Relaxed structures from a DFT study of these cases:
- a single Ir adatom on bare RuO2(110)
- a 2-atom Ir cluster on bare RuO2(110)
- a 3-atom Ir cluster on bare RuO2(110)
- a 4-atom Ir cluster on bare RuO2(110)
- a 5-atom Ir cluster on bare RuO2(110)
- a 6-atom Ir cluster on bare RuO2(110)

They can include metastable forms and reference structures, such as a clean host or a free molecule. Learned potentials proposed many of the starting structures, and made any amorphous part.

A slab (Ir3O72Ru36, net moment 2.5 μB), relaxed in PBEsol with the first 36 atoms held:
111
Lattice="11.253 0 0 -4.1649 10.4539 0 0 0 27.3" pbc="T T F"
O 0 0 2
O 8.684 1.742 2
O 6.114 3.484 2
O 3.544 5.227 2
O 0.975 6.969 2
O -1.595 8.711 2
O 2.367 0.725 3.229
Ru 4.342 0.871 3.229
Ru 9.968 0.871 3.229
O 6.316 1.017 3.229
O -0.202 2.467 3.229
Ru 1.772 2.613 3.229
Ru 7.399 2.613 3.229
O 3.747 2.759 3.229
O 8.481 4.21 3.229
Ru -0.797 4.356 3.229
Ru 4.829 4.356 3.229
O 1.177 4.502 3.229
O 5.912 5.952 3.229
Ru 2.259 6.098 3.229
Ru 7.886 6.098 3.229
O -1.393 6.244 3.229
O 3.342 7.694 3.229
Ru -0.31 7.84 3.229
Ru 5.316 7.84 3.229
O 7.291 7.986 3.229
O 0.772 9.437 3.229
Ru -2.88 9.582 3.229
Ru 2.747 9.582 3.229
O 4.721 9.728 3.229
O 0 0 4.457
O 8.684 1.742 4.457
O 6.114 3.484 4.457
O 3.544 5.227 4.457
O 0.975 6.969 4.457
O -1.595 8.711 4.457
O 4.337 0.862 5.108
O 1.751 2.614 5.102
O -0.81 4.355 5.109
O 7.886 6.088 5.111
O 5.325 7.826 5.107
O 2.744 9.566 5.109
Ru 3.051 1.742 6.3
Ru 0.474 3.489 6.309
Ru 9.164 5.221 6.328
Ru 6.605 6.96 6.315
Ru 4.031 8.706 6.31
Ru 1.462 10.443 6.314
O 1.969 0.131 6.382
O 6.71 1.597 6.363
Ru 8.677 1.739 6.393
O -0.605 1.873 6.379
O 4.14 3.339 6.355
Ru 6.105 3.476 6.397
O 8.073 3.617 6.386
O 1.575 5.084 6.374
Ru 3.543 5.216 6.411
O 5.509 5.358 6.388
O -0.998 6.823 6.368
Ru 0.97 6.962 6.403
O 2.941 7.099 6.396
O 7.686 8.566 6.357
Ru -1.598 8.703 6.393
O 0.371 8.843 6.379
O 5.116 10.314 6.359
Ru 7.085 10.447 6.394
O 4.335 0.91 7.53
O 1.763 2.621 7.503
O 5.325 7.834 7.526
O 2.789 9.593 7.524
O -0.811 4.357 7.553
O 7.889 6.092 7.554
O 8.688 1.732 8.317
O 6.081 3.442 8.324
O 0.959 6.899 8.337
O -1.665 8.651 8.316
O 7.024 10.404 8.319
O 3.541 5.151 8.357
O 0.727 9.387 9.156
O 2.294 0.72 9.437
Ru 4.234 0.783 9.433
Ru 1.714 2.598 9.358
Ru -0.825 4.345 9.427
Ru 7.873 6.066 9.421
Ru 5.322 7.766 9.393
O 6.319 0.951 9.531
O -0.224 2.471 9.539
O 3.386 7.64 9.49
Ru -0.327 7.826 9.55
Ru 2.729 9.5 9.455
Ru 9.931 0.82 9.604
Ru 7.409 2.621 9.581
O 3.646 2.685 9.57
O 8.472 4.217 9.579
O 1.124 4.471 9.606
O 5.925 5.891 9.599
Ru 2.27 6.069 9.612
O -1.409 6.22 9.629
O 7.266 7.921 9.612
Ru -2.93 9.546 9.584
O 4.679 9.632 9.605
Ru 4.805 4.247 9.653
O 11.241 0 10.681
O 8.679 1.726 10.672
O 3.544 5.184 10.682
O 1.146 7.253 10.841
O -1.539 8.925 10.868
O 5.99 3.176 10.957
Ir 5.666 1.223 11.418
Ir 1.769 8.959 11.652
Ir -0.282 10.108 11.773

A slab (Ir3O72Ru36, net moment 3.1 μB), relaxed in PBEsol with the first 36 atoms held:
111
Lattice="11.253 0 0 -4.1649 10.4539 0 0 0 27.3" pbc="T T F"
O 0 0 2
O 8.684 1.742 2
O 6.114 3.484 2
O 3.544 5.227 2
O 0.975 6.969 2
O -1.595 8.711 2
O 2.367 0.725 3.229
Ru 4.342 0.871 3.229
Ru 9.968 0.871 3.229
O 6.316 1.017 3.229
O -0.202 2.467 3.229
Ru 1.772 2.613 3.229
Ru 7.399 2.613 3.229
O 3.747 2.759 3.229
O 8.481 4.21 3.229
Ru -0.797 4.356 3.229
Ru 4.829 4.356 3.229
O 1.177 4.502 3.229
O 5.912 5.952 3.229
Ru 2.259 6.098 3.229
Ru 7.886 6.098 3.229
O -1.393 6.244 3.229
O 3.342 7.694 3.229
Ru -0.31 7.84 3.229
Ru 5.316 7.84 3.229
O 7.291 7.986 3.229
O 0.772 9.437 3.229
Ru -2.88 9.582 3.229
Ru 2.747 9.582 3.229
O 4.721 9.728 3.229
O 0 0 4.457
O 8.684 1.742 4.457
O 6.114 3.484 4.457
O 3.544 5.227 4.457
O 0.975 6.969 4.457
O -1.595 8.711 4.457
O 4.331 0.874 5.106
O 1.77 2.616 5.109
O -0.795 4.353 5.109
O 7.897 6.095 5.106
O 5.315 7.837 5.108
O 2.748 9.586 5.108
Ru 5.625 0.002 6.309
Ru 3.053 1.746 6.312
Ru 0.487 3.485 6.323
Ru -2.078 5.223 6.312
Ru 6.603 6.967 6.309
Ru 4.032 8.711 6.313
Ru 0.001 0.002 6.394
O 1.97 0.138 6.363
O 6.714 1.603 6.38
Ru 8.682 1.742 6.4
O -0.604 1.882 6.378
O 4.147 3.347 6.381
Ru 6.114 3.484 6.408
O 8.082 3.622 6.381
O 1.579 5.088 6.378
Ru 3.547 5.227 6.4
O 5.514 5.366 6.38
O -0.995 6.831 6.364
Ru 0.974 6.967 6.394
O 2.943 7.106 6.377
O 7.688 8.576 6.373
Ru -1.595 8.711 6.391
O 0.376 8.846 6.373
O 5.12 10.316 6.377
O 4.335 0.872 7.524
O 1.767 2.613 7.543
O -0.791 4.356 7.543
O 7.893 6.097 7.524
O 5.336 7.843 7.525
O 2.727 9.58 7.526
O 0.042 0.021 8.325
O 8.672 1.739 8.329
O 3.556 5.23 8.329
O 0.933 6.948 8.324
O -1.595 8.711 8.309
O 6.114 3.485 8.354
Ru 4.312 0.907 9.39
Ru 1.776 2.616 9.411
Ru -0.801 4.353 9.412
Ru 7.916 6.062 9.39
O 3.324 7.708 9.425
Ru 5.383 7.806 9.429
Ru 2.681 9.617 9.429
O 4.739 9.714 9.425
O 6.245 1.021 9.52
O 5.984 5.948 9.519
O 2.377 0.753 9.572
Ru 10.017 0.904 9.573
O -0.188 2.496 9.557
Ru 7.38 2.579 9.623
O 3.719 2.782 9.59
O 8.509 4.187 9.59
Ru 4.848 4.391 9.623
O 1.163 4.473 9.557
Ru 2.211 6.065 9.573
O -1.401 6.216 9.572
Ru -0.326 7.85 9.613
O 7.298 7.934 9.561
O 0.766 9.489 9.561
Ru -2.864 9.573 9.612
O 6.114 3.485 10.676
O 0.95 6.985 10.676
O -1.595 8.711 10.727
O -4.139 10.438 10.677
O 8.542 1.49 10.872
O 3.687 5.482 10.873
Ir 3.849 7.413 11.389
Ir 4.219 10.012 11.388
Ir 4.037 8.712 13.307

A slab (Ir3O72Ru36, net moment 5 μB), relaxed in PBEsol with the first 36 atoms held:
111
Lattice="11.253 0 0 -4.1649 10.4539 0 0 0 27.3" pbc="T T F"
O 0 0 2
O 8.684 1.742 2
O 6.114 3.484 2
O 3.544 5.227 2
O 0.975 6.969 2
O -1.595 8.711 2
O 2.367 0.725 3.229
Ru 4.342 0.871 3.229
Ru 9.968 0.871 3.229
O 6.316 1.017 3.229
O -0.202 2.467 3.229
Ru 1.772 2.613 3.229
Ru 7.399 2.613 3.229
O 3.747 2.759 3.229
O 8.481 4.21 3.229
Ru -0.797 4.356 3.229
Ru 4.829 4.356 3.229
O 1.177 4.502 3.229
O 5.912 5.952 3.229
Ru 2.259 6.098 3.229
Ru 7.886 6.098 3.229
O -1.393 6.244 3.229
O 3.342 7.694 3.229
Ru -0.31 7.84 3.229
Ru 5.316 7.84 3.229
O 7.291 7.986 3.229
O 0.772 9.437 3.229
Ru -2.88 9.582 3.229
Ru 2.747 9.582 3.229
O 4.721 9.728 3.229
O 0 0 4.457
O 8.684 1.742 4.457
O 6.114 3.484 4.457
O 3.544 5.227 4.457
O 0.975 6.969 4.457
O -1.595 8.711 4.457
O 4.332 0.877 5.108
O 1.776 2.611 5.109
O -0.781 4.345 5.102
O 7.894 6.095 5.103
O 5.319 7.84 5.109
O 2.732 9.594 5.102
Ru 5.615 0.008 6.308
Ru 3.055 1.745 6.323
Ru 0.495 3.479 6.313
Ru -2.074 5.222 6.296
Ru 6.61 6.964 6.307
Ru 4.032 8.712 6.3
Ru -0.001 0.001 6.411
O 1.965 0.142 6.379
O 6.715 1.61 6.372
Ru 8.685 1.739 6.401
O -0.6 1.877 6.373
O 4.14 3.351 6.377
Ru 6.107 3.488 6.398
O 8.082 3.619 6.369
O 1.578 5.09 6.371
Ru 3.544 5.23 6.404
O 5.513 5.367 6.363
O -0.99 6.835 6.374
Ru 0.98 6.969 6.403
O 2.946 7.11 6.365
O 7.688 8.574 6.367
Ru -1.599 8.717 6.4
O 0.371 8.847 6.375
O 5.119 10.314 6.369
O 4.33 0.88 7.549
O 1.774 2.613 7.549
O -0.788 4.352 7.524
O 7.926 6.065 7.489
O 5.293 7.853 7.534
O 2.74 9.589 7.495
O -0.008 0.027 8.341
O 8.684 1.754 8.326
O 6.092 3.455 8.326
O 3.521 5.232 8.33
O 0.977 6.964 8.331
O -1.568 8.742 8.332
O 5.948 5.936 9.205
O 7.325 7.959 9.155
Ru 2.729 9.603 9.345
Ru 4.308 0.894 9.425
Ru 1.772 2.615 9.414
Ru -0.781 4.354 9.394
O 6.275 1.003 9.538
Ru 7.871 6.111 9.462
O 3.339 7.76 9.514
Ru 5.334 7.845 9.476
O 0.778 9.485 9.54
O 4.669 9.728 9.505
O 2.34 0.739 9.626
Ru 9.942 0.876 9.611
O -0.184 2.488 9.575
Ru 7.395 2.624 9.604
O 3.722 2.779 9.616
O 8.518 4.232 9.568
Ru 4.849 4.376 9.588
O 1.179 4.483 9.582
Ru 2.276 6.128 9.616
O -1.393 6.211 9.568
Ru -0.311 7.843 9.608
Ru -2.888 9.545 9.597
O 8.664 1.754 10.679
O 6.149 3.523 10.683
O 0.98 6.993 10.673
O -1.608 8.655 10.699
O 3.669 5.523 10.926
O 6.88 10.316 10.927
Ir 5.164 6.511 11.637
Ir 6.547 8.552 11.595
Ir 7.547 6.381 11.802

A slab (Ir3O72Ru36, net moment 4.2 μB), relaxed in PBEsol with the first 36 atoms held:
111
Lattice="11.253 0 0 -4.1649 10.4539 0 0 0 27.3" pbc="T T F"
O 0 0 2
O 8.684 1.742 2
O 6.114 3.484 2
O 3.544 5.227 2
O 0.975 6.969 2
O -1.595 8.711 2
O 2.367 0.725 3.229
Ru 4.342 0.871 3.229
Ru 9.968 0.871 3.229
O 6.316 1.017 3.229
O -0.202 2.467 3.229
Ru 1.772 2.613 3.229
Ru 7.399 2.613 3.229
O 3.747 2.759 3.229
O 8.481 4.21 3.229
Ru -0.797 4.356 3.229
Ru 4.829 4.356 3.229
O 1.177 4.502 3.229
O 5.912 5.952 3.229
Ru 2.259 6.098 3.229
Ru 7.886 6.098 3.229
O -1.393 6.244 3.229
O 3.342 7.694 3.229
Ru -0.31 7.84 3.229
Ru 5.316 7.84 3.229
O 7.291 7.986 3.229
O 0.772 9.437 3.229
Ru -2.88 9.582 3.229
Ru 2.747 9.582 3.229
O 4.721 9.728 3.229
O 0 0 4.457
O 8.684 1.742 4.457
O 6.114 3.484 4.457
O 3.544 5.227 4.457
O 0.975 6.969 4.457
O -1.595 8.711 4.457
O 4.35 0.861 5.109
O 1.784 2.592 5.101
O -0.798 4.35 5.104
O 7.869 6.093 5.103
O 5.296 7.853 5.103
O 2.739 9.582 5.112
Ru 3.07 1.732 6.308
Ru 0.491 3.478 6.297
Ru 9.163 5.227 6.299
Ru 6.588 6.968 6.3
Ru 4.02 8.717 6.319
Ru 1.463 10.449 6.329
O 1.967 0.131 6.375
O 6.707 1.606 6.374
Ru 8.676 1.74 6.404
O -0.607 1.877 6.382
O 4.142 3.347 6.372
Ru 6.107 3.488 6.399
O 8.081 3.621 6.368
O 1.572 5.083 6.359
Ru 3.535 5.225 6.419
O 5.501 5.365 6.38
O -0.995 6.825 6.357
Ru 0.975 6.961 6.402
O 2.94 7.103 6.389
O 7.691 8.57 6.362
Ru -1.59 8.704 6.397
O 0.378 8.841 6.383
O 5.115 10.314 6.363
Ru 7.084 10.447 6.397
O 1.794 2.616 7.497
O -0.762 4.358 7.515
O 7.857 6.128 7.495
O 5.309 7.848 7.525
O 4.351 0.857 7.555
O 2.743 9.589 7.562
O 8.643 1.662 8.326
O 6.062 3.475 8.323
O 0.977 6.937 8.333
O -1.584 8.731 8.315
O 7.075 10.391 8.322
O 3.504 5.207 8.38
O 8.479 4.147 9.146
O -1.436 6.227 9.284
Ru 4.356 0.832 9.428
O -0.145 2.42 9.403
Ru 1.808 2.572 9.355
Ru -0.817 4.286 9.426
Ru 7.889 6.059 9.433
Ru 5.28 7.826 9.395
Ru 2.729 9.562 9.432
Ru 7.365 2.617 9.544
O 1.172 4.402 9.544
O 5.885 5.989 9.504
O 2.393 0.72 9.551
Ru 9.986 0.833 9.584
O 6.304 1.004 9.635
O 3.771 2.706 9.615
Ru 4.84 4.373 9.633
O 3.309 7.699 9.603
Ru -0.329 7.794 9.591
O 7.254 7.919 9.579
O 0.787 9.405 9.614
Ru -2.898 9.546 9.606
O 4.691 9.694 9.608
Ru 2.195 6.04 9.656
O -1.62 8.658 10.648
O 3.535 5.226 10.697
O -4.138 10.45 10.707
O 8.761 1.933 10.799
O 6.446 3.826 10.882
O 0.585 6.642 11.003
Ir 7.92 5.021 11.579
Ir 9.798 3.258 11.707
Ir -0.838 5.488 11.664

A slab (Ir3O72Ru36, net moment 4.8 μB), relaxed in PBEsol with the first 36 atoms held:
111
Lattice="11.253 0 0 -4.1649 10.4539 0 0 0 27.3" pbc="T T F"
O 0 0 2
O 8.684 1.742 2
O 6.114 3.484 2
O 3.544 5.227 2
O 0.975 6.969 2
O -1.595 8.711 2
O 2.367 0.725 3.229
Ru 4.342 0.871 3.229
Ru 9.968 0.871 3.229
O 6.316 1.017 3.229
O -0.202 2.467 3.229
Ru 1.772 2.613 3.229
Ru 7.399 2.613 3.229
O 3.747 2.759 3.229
O 8.481 4.21 3.229
Ru -0.797 4.356 3.229
Ru 4.829 4.356 3.229
O 1.177 4.502 3.229
O 5.912 5.952 3.229
Ru 2.259 6.098 3.229
Ru 7.886 6.098 3.229
O -1.393 6.244 3.229
O 3.342 7.694 3.229
Ru -0.31 7.84 3.229
Ru 5.316 7.84 3.229
O 7.291 7.986 3.229
O 0.772 9.437 3.229
Ru -2.88 9.582 3.229
Ru 2.747 9.582 3.229
O 4.721 9.728 3.229
O 0 0 4.457
O 8.684 1.742 4.457
O 6.114 3.484 4.457
O 3.544 5.227 4.457
O 0.975 6.969 4.457
O -1.595 8.711 4.457
O 4.348 0.862 5.105
O 1.775 2.617 5.108
O -0.8 4.352 5.108
O 7.88 6.107 5.105
O 5.314 7.841 5.108
O 2.749 9.581 5.108
Ru 3.057 1.742 6.308
Ru 0.487 3.485 6.312
Ru -2.082 5.227 6.309
Ru 6.597 6.97 6.31
Ru 4.032 8.711 6.322
Ru 1.466 10.453 6.31
O 1.965 0.138 6.371
O 6.715 1.606 6.378
Ru 8.683 1.745 6.401
O -0.6 1.879 6.375
O 4.144 3.345 6.375
Ru 6.114 3.484 6.41
O 8.084 3.623 6.375
O 1.575 5.09 6.375
Ru 3.545 5.224 6.401
O 5.513 5.362 6.379
O -0.991 6.831 6.371
Ru 0.977 6.971 6.397
O 2.946 7.104 6.378
O 7.689 8.573 6.362
Ru -1.595 8.711 6.393
O 0.374 8.85 6.362
O 5.117 10.319 6.378
Ru 7.086 10.452 6.397
O 4.345 0.867 7.521
O 1.777 2.597 7.527
O -0.801 4.372 7.527
O 7.884 6.102 7.521
O 5.315 7.846 7.538
O 2.748 9.576 7.538
O 8.684 1.754 8.328
O 3.543 5.214 8.329
O 0.977 7.017 8.325
O -1.595 8.711 8.31
O 7.086 10.405 8.325
O 6.114 3.484 8.353
Ru 4.384 0.858 9.388
O -0.181 2.454 9.437
Ru 1.825 2.564 9.435
Ru -0.85 4.404 9.436
O 1.155 4.513 9.44
Ru 7.844 6.11 9.389
Ru 5.313 7.835 9.409
Ru 2.749 9.586 9.409
O 3.778 2.693 9.517
O 8.45 4.275 9.517
O 3.364 7.718 9.545
O 4.699 9.704 9.544
O 2.417 0.738 9.562
Ru 9.95 0.813 9.57
O 6.346 0.998 9.582
Ru 7.423 2.641 9.624
Ru 4.805 4.327 9.623
O 5.882 5.97 9.582
O -1.442 6.23 9.563
Ru 2.276 6.154 9.571
Ru -0.326 7.854 9.616
O 7.269 7.963 9.571
O 0.794 9.46 9.571
Ru -2.864 9.569 9.615
O 6.114 3.484 10.672
O 0.96 6.995 10.666
O -1.595 8.711 10.739
O -4.151 10.428 10.665
O 8.869 1.971 10.878
O 3.36 4.997 10.877
Ir -0.664 2.852 11.399
Ir 1.645 4.112 11.402
Ir 0.499 3.469 13.311

A slab (Ir3O72Ru36, net moment 5.2 μB), relaxed in r2SCAN+rVV10 with the first 36 atoms held:
111
Lattice="11.253 0 0 -4.1649 10.4539 0 0 0 27.3" pbc="T T F"
O 0 0 2
O 8.684 1.742 2
O 6.114 3.484 2
O 3.544 5.227 2
O 0.975 6.969 2
O -1.595 8.711 2
O 2.367 0.725 3.229
Ru 4.342 0.871 3.229
Ru 9.968 0.871 3.229
O 6.316 1.017 3.229
O -0.202 2.467 3.229
Ru 1.772 2.613 3.229
Ru 7.399 2.613 3.229
O 3.747 2.759 3.229
O 8.481 4.21 3.229
Ru -0.797 4.356 3.229
Ru 4.829 4.356 3.229
O 1.177 4.502 3.229
O 5.912 5.952 3.229
Ru 2.259 6.098 3.229
Ru 7.886 6.098 3.229
O -1.393 6.244 3.229
O 3.342 7.694 3.229
Ru -0.31 7.84 3.229
Ru 5.316 7.84 3.229
O 7.291 7.986 3.229
O 0.772 9.437 3.229
Ru -2.88 9.582 3.229
Ru 2.747 9.582 3.229
O 4.721 9.728 3.229
O 0 0 4.457
O 8.684 1.742 4.457
O 6.114 3.484 4.457
O 3.544 5.227 4.457
O 0.975 6.969 4.457
O -1.595 8.711 4.457
O 4.351 0.863 5.099
O 1.783 2.602 5.097
O -0.795 4.349 5.099
O 7.874 6.094 5.096
O 5.298 7.848 5.096
O 2.74 9.581 5.103
Ru 3.071 1.736 6.316
Ru 0.487 3.483 6.318
Ru 9.166 5.222 6.317
Ru 6.59 6.962 6.312
Ru 4.024 8.715 6.33
Ru 1.463 10.45 6.336
O 1.976 0.144 6.376
O 6.705 1.593 6.381
Ru 8.68 1.739 6.419
O -0.595 1.885 6.386
O 4.138 3.339 6.394
Ru 6.111 3.482 6.427
O 8.089 3.626 6.383
O 1.566 5.079 6.376
Ru 3.536 5.228 6.437
O 5.508 5.37 6.396
O -1.003 6.818 6.365
Ru 0.971 6.964 6.429
O 2.946 7.115 6.4
O 7.682 8.559 6.359
Ru -1.595 8.707 6.41
O 0.38 8.854 6.384
O 5.114 10.303 6.378
Ru 7.088 10.448 6.41
O 1.799 2.616 7.533
O 7.875 6.122 7.513
O 4.35 0.863 7.593
O -0.779 4.351 7.555
O 5.31 7.854 7.569
O 2.743 9.586 7.593
O 8.647 1.688 8.345
O -1.586 8.745 8.33
O 7.088 10.402 8.335
O 6.084 3.458 8.358
O 3.516 5.231 8.407
O 0.977 6.959 8.355
O -1.442 6.252 9.317
Ru 4.349 0.852 9.447
O -0.13 2.419 9.416
Ru 1.821 2.59 9.38
O 8.468 4.198 9.377
Ru 7.857 6.128 9.429
Ru 5.266 7.854 9.424
Ru 2.726 9.574 9.447
Ru -0.8 4.307 9.479
Ru 10.007 0.84 9.588
Ru 7.385 2.599 9.59
O 1.19 4.422 9.564
O 5.879 6.005 9.553
Ru -0.356 7.816 9.609
O 7.243 7.97 9.633
O 2.4 0.724 9.653
O 6.303 1.005 9.732
O 3.783 2.739 9.706
Ru 4.849 4.394 9.683
Ru 2.204 6.051 9.692
O 3.295 7.707 9.701
O 0.774 9.421 9.7
Ru -2.879 9.561 9.694
O 4.688 9.732 9.674
O 3.53 5.234 10.786
O -1.647 8.653 10.799
O -4.121 10.441 10.787
O 8.82 1.93 10.856
O 6.39 3.794 10.907
O 0.589 6.668 10.986
Ir 7.954 4.94 11.607
Ir -0.819 5.466 11.702
Ir 9.944 3.21 11.776

A slab (Ir3O72Ru36, net moment 3.9 μB), relaxed in RPBE with the first 36 atoms held:
111
Lattice="11.253 0 0 -4.1649 10.4539 0 0 0 27.3" pbc="T T F"
O 0 0 2
O 8.684 1.742 2
O 6.114 3.484 2
O 3.544 5.227 2
O 0.975 6.969 2
O -1.595 8.711 2
O 2.367 0.725 3.229
Ru 4.342 0.871 3.229
Ru 9.968 0.871 3.229
O 6.316 1.017 3.229
O -0.202 2.467 3.229
Ru 1.772 2.613 3.229
Ru 7.399 2.613 3.229
O 3.747 2.759 3.229
O 8.481 4.21 3.229
Ru -0.797 4.356 3.229
Ru 4.829 4.356 3.229
O 1.177 4.502 3.229
O 5.912 5.952 3.229
Ru 2.259 6.098 3.229
Ru 7.886 6.098 3.229
O -1.393 6.244 3.229
O 3.342 7.694 3.229
Ru -0.31 7.84 3.229
Ru 5.316 7.84 3.229
O 7.291 7.986 3.229
O 0.772 9.437 3.229
Ru -2.88 9.582 3.229
Ru 2.747 9.582 3.229
O 4.721 9.728 3.229
O 0 0 4.457
O 8.684 1.742 4.457
O 6.114 3.484 4.457
O 3.544 5.227 4.457
O 0.975 6.969 4.457
O -1.595 8.711 4.457
O 4.35 0.861 5.147
O 1.782 2.593 5.14
O -0.798 4.349 5.144
O 7.87 6.09 5.142
O 5.297 7.851 5.142
O 2.739 9.581 5.15
O 1.972 0.133 6.443
O 6.705 1.601 6.441
Ru 3.07 1.731 6.384
O 4.139 3.343 6.44
Ru 0.487 3.479 6.381
O 8.083 3.623 6.443
O 1.571 5.079 6.43
Ru 9.164 5.225 6.383
O -0.996 6.821 6.427
Ru 6.592 6.966 6.379
O 7.69 8.566 6.426
Ru 4.021 8.716 6.396
O 5.113 10.312 6.433
Ru 1.463 10.449 6.407
Ru 8.675 1.739 6.482
O -0.605 1.879 6.456
Ru 6.106 3.486 6.47
Ru 3.535 5.225 6.495
O 5.502 5.369 6.452
Ru 0.975 6.961 6.474
O 2.943 7.107 6.46
Ru -1.589 8.703 6.472
O 0.38 8.844 6.453
Ru 7.086 10.446 6.467
O 1.797 2.616 7.621
O -0.764 4.35 7.648
O 7.859 6.131 7.614
O 5.311 7.85 7.648
O 4.353 0.857 7.683
O 2.743 9.591 7.691
O 8.63 1.666 8.448
O 6.064 3.465 8.435
O 0.978 6.938 8.448
O -1.583 8.723 8.431
O 7.077 10.389 8.433
O 3.503 5.201 8.508
O 8.472 4.153 9.341
Ru 1.807 2.573 9.507
O -1.436 6.22 9.459
Ru 5.276 7.827 9.547
Ru 4.355 0.826 9.586
O -0.15 2.418 9.566
Ru -0.821 4.293 9.604
Ru 7.883 6.049 9.596
Ru 2.727 9.566 9.589
O 2.389 0.717 9.727
Ru 9.99 0.837 9.74
Ru 7.36 2.627 9.72
O 1.173 4.406 9.725
O 5.884 5.981 9.661
O 6.302 1.01 9.838
O 3.776 2.702 9.806
Ru 4.848 4.365 9.808
Ru 2.196 6.044 9.826
O 3.306 7.7 9.781
Ru -0.328 7.782 9.756
O 7.249 7.92 9.762
O 0.785 9.395 9.801
Ru -2.904 9.545 9.789
O 4.692 9.701 9.789
O 3.538 5.228 10.903
O -1.622 8.658 10.856
O -4.138 10.446 10.924
O 8.759 1.927 11.029
O 6.44 3.827 11.136
O 0.578 6.658 11.267
Ir 7.905 5.066 11.857
Ir -0.843 5.495 11.943
Ir 9.785 3.246 11.993

A slab (Ir3O72Ru36, net moment 9.9 μB), relaxed in r2SCAN+rVV10 with the first 36 atoms held:
111
Lattice="11.253 0 0 -4.1649 10.4539 0 0 0 27.3" pbc="T T F"
O 0 0 2
O 8.684 1.742 2
O 6.114 3.484 2
O 3.544 5.227 2
O 0.975 6.969 2
O -1.595 8.711 2
O 2.367 0.725 3.229
Ru 4.342 0.871 3.229
Ru 9.968 0.871 3.229
O 6.316 1.017 3.229
O -0.202 2.467 3.229
Ru 1.772 2.613 3.229
Ru 7.399 2.613 3.229
O 3.747 2.759 3.229
O 8.481 4.21 3.229
Ru -0.797 4.356 3.229
Ru 4.829 4.356 3.229
O 1.177 4.502 3.229
O 5.912 5.952 3.229
Ru 2.259 6.098 3.229
Ru 7.886 6.098 3.229
O -1.393 6.244 3.229
O 3.342 7.694 3.229
Ru -0.31 7.84 3.229
Ru 5.316 7.84 3.229
O 7.291 7.986 3.229
O 0.772 9.437 3.229
Ru -2.88 9.582 3.229
Ru 2.747 9.582 3.229
O 4.721 9.728 3.229
O 0 0 4.457
O 8.684 1.742 4.457
O 6.114 3.484 4.457
O 3.544 5.227 4.457
O 0.975 6.969 4.457
O -1.595 8.711 4.457
O 4.343 0.87 5.101
O 1.771 2.617 5.107
O -0.796 4.352 5.108
O 7.885 6.098 5.101
O 5.314 7.84 5.102
O 2.749 9.583 5.101
Ru 5.628 -0.001 6.322
Ru 3.055 1.751 6.331
Ru 0.487 3.485 6.344
Ru 9.172 5.218 6.331
Ru 6.6 6.97 6.322
Ru 4.032 8.711 6.333
O 1.977 0.149 6.376
O 6.706 1.596 6.386
Ru 8.683 1.741 6.422
O -0.592 1.886 6.39
O 4.138 3.341 6.388
Ru 6.114 3.484 6.425
O 8.089 3.627 6.388
O 1.567 5.083 6.39
Ru 3.545 5.227 6.421
O 5.522 5.372 6.386
O -1.002 6.82 6.376
Ru 0.97 6.972 6.407
O 2.948 7.117 6.385
O 7.686 8.561 6.365
Ru -1.595 8.711 6.412
O 0.377 8.861 6.365
O 5.115 10.306 6.385
Ru -4.16 10.451 6.406
O 4.342 0.86 7.562
O 1.772 2.6 7.578
O -0.797 4.369 7.578
O 7.886 6.109 7.563
O 5.317 7.844 7.573
O 2.746 9.579 7.573
O 8.672 1.734 8.338
O 3.556 5.235 8.338
O 0.959 7.024 8.332
O -1.595 8.711 8.334
O 7.103 10.398 8.332
O 6.114 3.485 8.375
Ru 4.388 0.863 9.416
Ru 7.84 6.106 9.417
Ru 5.323 7.834 9.43
Ru 2.74 9.589 9.43
O -0.195 2.441 9.528
Ru 1.822 2.558 9.492
O 3.781 2.706 9.546
O 8.447 4.264 9.549
Ru -0.845 4.412 9.494
O 1.17 4.529 9.532
O 2.42 0.732 9.64
Ru 9.964 0.787 9.562
O -1.444 6.236 9.643
Ru 2.264 6.182 9.562
O 3.366 7.721 9.605
O 4.698 9.702 9.604
O 6.351 1.009 9.666
Ru 7.423 2.644 9.654
Ru 4.804 4.325 9.653
O 5.878 5.961 9.665
Ru -0.331 7.856 9.685
O 7.271 7.968 9.659
O 0.792 9.454 9.658
Ru -2.859 9.566 9.685
O 6.114 3.485 10.747
O 0.94 7.003 10.762
O -1.595 8.711 10.828
O -4.129 10.42 10.762
O 8.901 1.948 10.881
O 3.327 5.021 10.882
Ir -0.707 2.917 11.475
Ir 1.688 4.043 11.479
Ir 0.497 3.467 13.384
